Relaxed surfaces of Ag2GeO3 (P212121)

Miller indices refer to the conventional cell with roughly a = 4.6 Å, b = 6.8 Å, c = 10.4 Å. A slab's termination, or an adsorbate's site, needn't be the most stable one. Unless it was free, the lattice is the bulk crystal's, which may come from another functional.

A (120) slab (32 Ag, 16 Ge and 48 O atoms), relaxed in PBEsol:
96
Lattice="10.5289 0 0 0 11.5724 0 0 0 25.976" pbc="T T F"
O 4.978 1.016 7.355
Ag 3.432 2.38 7.402
O 2.286 4.123 7.749
O 9.923 3.419 7.874
O 0.541 6.147 8.304
O 9.741 8.731 8.383
Ge 0.726 4.327 8.55
Ag 2.569 7.065 8.689
O 8.199 6.232 8.766
O 4.52 8.174 8.813
Ag 1.074 9.597 8.781
Ge 5.673 1.051 8.92
Ag 3.926 4.601 8.941
Ag 7.832 3.924 8.98
Ge 9.697 7.083 8.977
Ag 6.404 7.243 8.992
Ag 7.836 9.649 9.099
Ag 9.862 1.826 9.24
O 7.262 1.655 9.306
O 2.826 10.603 9.334
Ge 4.33 9.778 9.438
O 5.801 10.773 9.435
O 5.737 5.026 9.806
O 4.423 1.786 10.005
O 0.812 4.062 10.31
O 9.975 7.101 10.794
O 10.236 0.627 10.932
O 2.318 7.347 11.107
Ag 9.401 4.548 11.195
Ag 1.415 1.84 11.385
Ag 7.995 2.016 11.417
Ag 2.519 5.005 11.401
O 0.728 9.661 11.379
O 8.344 9.986 11.432
Ge 6.012 4.886 11.522
Ag 7.696 7.758 11.631
Ge 4.553 2.076 11.745
Ge 0.758 7.899 11.692
Ag 2.933 10.959 11.687
Ag 4.02 8.284 11.796
Ge 9.881 10.733 11.78
O 7.565 5.52 12.036
Ag 6.659 11.155 11.996
O 5.918 3.191 12.086
O 3.083 2.851 12.314
O 4.671 5.731 12.395
O 4.87 0.543 12.536
O 5.8 8.97 12.557
O 10.135 4.495 13.44
O 0.535 7.64 13.419
O 9.936 10.878 13.581
O 8.347 2.187 13.662
O 0.654 1.847 13.89
O 2.3 11.09 13.94
Ag 1.395 5.455 13.98
Ge 9.817 2.961 14.231
Ge 4.616 5.877 14.196
Ag 9.284 8.326 14.18
Ag 8.198 5.65 14.289
Ge 6.022 8.711 14.284
Ag 2.432 8.852 14.345
Ge 0.748 0.151 14.454
O 3.08 6.623 14.544
Ag 7.783 0.032 14.575
Ag 2.731 3.021 14.559
Ag 6.68 3.198 14.591
O 5.992 6.948 14.597
Ag 4.136 0.49 14.781
O 7.582 9.263 14.869
O 4.971 4.411 15.044
O 4.711 9.509 15.182
O 6.077 0.975 15.666
O 9.687 3.251 15.971
O 0.472 0.012 16.17
O 0.536 5.837 16.541
Ge 9.595 6.831 16.538
O 8.09 6.007 16.642
Ag 4.598 3.211 16.736
O 1.998 3.383 16.67
Ag 2.572 6.961 16.877
Ag 9.19 0.436 17.035
Ag 2.568 1.114 16.996
Ag 1.139 9.366 16.984
Ge 4.433 9.527 16.999
Ge 0.408 3.987 17.056
Ag 6.339 7.013 17.195
O 9.785 8.436 17.163
O 2.935 10.377 17.21
Ag 7.834 9.545 17.287
Ge 5.99 0.71 17.426
O 4.477 7.879 17.593
O 5.806 10.463 17.672
O 4.658 1.618 18.102
O 7.55 0.914 18.227
Ag 8.696 2.658 18.574
O 10.243 4.022 18.621

A (011) slab (16 Ag, 8 Ge and 24 O atoms), relaxed in PBEsol:
48
Lattice="4.6629 0 0 0 12.5622 0 0 0 26.8546" pbc="T T F"
Ag 2.104 8.81 7.874
Ag 0.692 11.302 8.068
O 0.566 7.394 8.311
O 3.772 9.818 8.638
O 4.056 0.338 8.805
Ag 1.802 5.891 9.153
Ge 4.528 8.473 9.523
O 1.317 2.335 9.635
O 3.159 4.519 9.94
Ag 2.601 11.593 9.969
Ge 0.134 1.138 10.165
O 3.371 7.543 10.495
O 1.055 9.218 10.644
Ge 2.392 3.186 10.769
O 0.907 12.454 11.209
O 3.631 1.964 11.256
Ag 0.018 5.368 11.341
Ge 2.219 8.288 11.664
Ag 4.272 10.952 12.048
O 1.596 3.739 12.237
O 1.395 6.938 12.439
O 3.043 9.377 12.729
Ag 2.269 0.381 12.886
Ag 0.392 2.455 13.402
Ag 2.723 5.539 13.453
Ag 4.6 7.612 13.968
O 0.711 11.179 14.126
O 3.727 1.056 14.415
O 3.928 4.254 14.618
Ag 1.941 9.604 14.807
Ge 4.551 12.268 15.191
Ag 2.349 2.626 15.513
O 1.299 6.03 15.598
O 3.238 8.102 15.646
Ge 0.06 4.808 16.086
O 3.386 11.338 16.21
O 1.04 0.451 16.36
Ge 2.465 6.856 16.69
O 0.827 3.475 16.915
Ag 0.27 8.963 16.886
O 3.648 5.659 17.22
Ge 2.197 12.082 17.331
Ag 4.134 2.103 17.702
O 1.725 7.655 18.049
O 1.441 10.738 18.217
O 2.897 0.6 18.544
Ag 3.024 9.254 18.787
Ag 4.436 11.746 18.981

A (124) slab (48 Ag, 24 Ge and 72 O atoms), relaxed in PBEsol with the first 63 atoms held:
144
Lattice="11.5724 0 0 3.4581 15.2584 0 0 0 28.1033" pbc="T T F"
Ag 7.172 13.946 11.771
O 5.036 14.8 11.811
O 5.74 3.573 11.941
Ag 8.181 6.783 11.956
O 5.46 9.258 12.042
O 10.676 9.553 12.036
O 9.402 13.506 11.966
Ag 13.085 14.328 12.036
Ge 7.484 3.284 12.288
O 4.658 6.536 12.417
Ge 6.267 10.83 12.367
Ag 6.958 0.037 12.603
O 4.533 1.036 12.607
Ag 2.019 3.883 12.603
O 8.011 10.47 12.639
O 10.889 1.016 12.901
Ag 10.85 7.303 12.949
O 2.262 9.893 12.915
O 8.107 4.754 13.036
Ag 11.731 11.116 12.98
Ge 0.869 0.304 13.235
Ge 5.366 7.921 13.246
O 7.731 1.878 13.283
Ag 10.337 4.538 13.467
Ag 3.414 11.948 13.676
O 12.851 12.802 13.716
O 1.982 1.575 13.846
Ag 4.424 4.785 13.861
O 1.702 7.26 13.947
O 6.918 7.554 13.941
O 5.644 11.508 13.871
Ag 9.327 12.33 13.942
Ge 3.726 1.286 14.193
O 12.472 4.537 14.322
Ge 2.509 8.832 14.272
Ag 9.834 1.885 14.508
O 4.253 8.472 14.544
Ag 6.658 13.297 14.508
O 4.234 14.296 14.513
O 10.077 7.894 14.821
O 10.59 14.276 14.806
O 4.349 2.756 14.941
Ag 7.092 5.305 14.854
Ag 7.974 9.118 14.886
Ge 12.142 13.564 15.14
Ge 1.608 5.923 15.151
O 7.432 15.138 15.188
Ag 6.579 2.54 15.372
Ag 11.229 9.95 15.581
O 9.093 10.804 15.621
Ag 0.666 2.787 15.766
O 3.161 5.556 15.846
O 13.459 9.509 15.776
Ag 5.569 10.331 15.847
O 13.255 14.835 15.752
O 9.517 5.262 15.852
Ge 3.427 14.546 16.098
O 8.715 2.539 16.227
Ge 10.324 6.833 16.177
O 12.068 6.474 16.449
Ag 2.901 11.298 16.413
O 12.049 12.298 16.418
Ag 9.535 15.145 16.413
O 11.559 0.438 8.135
O 8.982 3.071 8.138
Ag 11.34 2.575 8.33
O 13.364 13.198 8.414
O 11.999 4.712 8.694
O 12.511 10.307 8.867
O 6.9 5.116 8.969
O 9.32 13.317 8.951
Ag 7.793 1.342 9.064
Ge 14.071 14.669 9.103
Ag 7.526 7.168 9.207
Ge 8.403 4.238 9.268
Ag 8.95 15.223 9.37
Ge 12.997 11.816 9.526
Ag 7.308 12.471 9.504
Ag 2.076 3.877 9.6
O 5.361 1.897 9.744
O 9.53 5.552 9.802
Ag 12.273 8.639 10.044
O 9.539 0.29 10.198
Ge 11.243 5.259 10.209
O 9.262 11.086 10.157
O 2.885 11.632 10.486
Ge 9.993 12.679 10.471
O 8.388 8.449 10.615
O 11.752 12.562 10.645
O 8.287 3.137 10.731
Ag 5.759 5.729 10.711
Ag 10.567 2.13 10.893
O 11.929 6.747 10.976
Ag 3.218 9.415 10.957
O 5.895 11.845 10.997
Ag 3.953 13.272 10.972
O 3.127 2.988 11.092
Ge 4.689 2.277 11.289
Ge 9.111 9.814 11.359
O 11.376 4.028 11.485
Ag 2.539 6.615 11.555
O 6.763 12.24 16.635
Ag 4.265 7.068 16.737
Ag 3.319 3.439 16.818
O 6.405 5.88 16.791
O 0.553 0.721 16.888
Ge 8.305 11.557 17.017
Ge 9.496 3.891 17.074
O 3.68 13.117 17.107
Ag 2.62 0.597 17.323
Ag 7.448 7.994 17.336
O 5.278 8.802 17.389
Ag 8.467 0.757 17.46
Ag 13.353 8.039 17.649
O 9.435 12.864 17.581
O 9.799 7.56 17.714
O 11.044 3.653 17.767
O 4.676 0.691 17.965
O 5.58 3.423 17.979
Ge 11.149 12.636 17.956
Ge 6.6 4.854 18.204
Ag 10.627 9.396 18.294
Ag 5.576 13.181 18.347
O 8.332 4.301 18.37
O 8.163 10.405 18.388
Ag 1.302 3.047 18.544
O 11.827 14.057 18.774
Ag 13.903 13.137 18.858
Ge 4.818 9.259 19.037
O 11.371 11.246 19.012
Ge 4.793 2.163 19.06
Ag 13.231 10.39 19.142
O 3.194 2.804 19.329
Ag 8.795 6.393 19.292
O 3.121 8.995 19.338
O 5.389 10.935 19.283
Ag 7.868 14.231 19.25
Ag 7.016 0.18 19.67
O 6.482 5.766 19.716
Ge 7.149 10.923 19.845
Ag 6.578 7.775 20.141
O 5.813 1.671 20.37
O 7.471 12.532 20.359
O 7.217 9.539 20.905
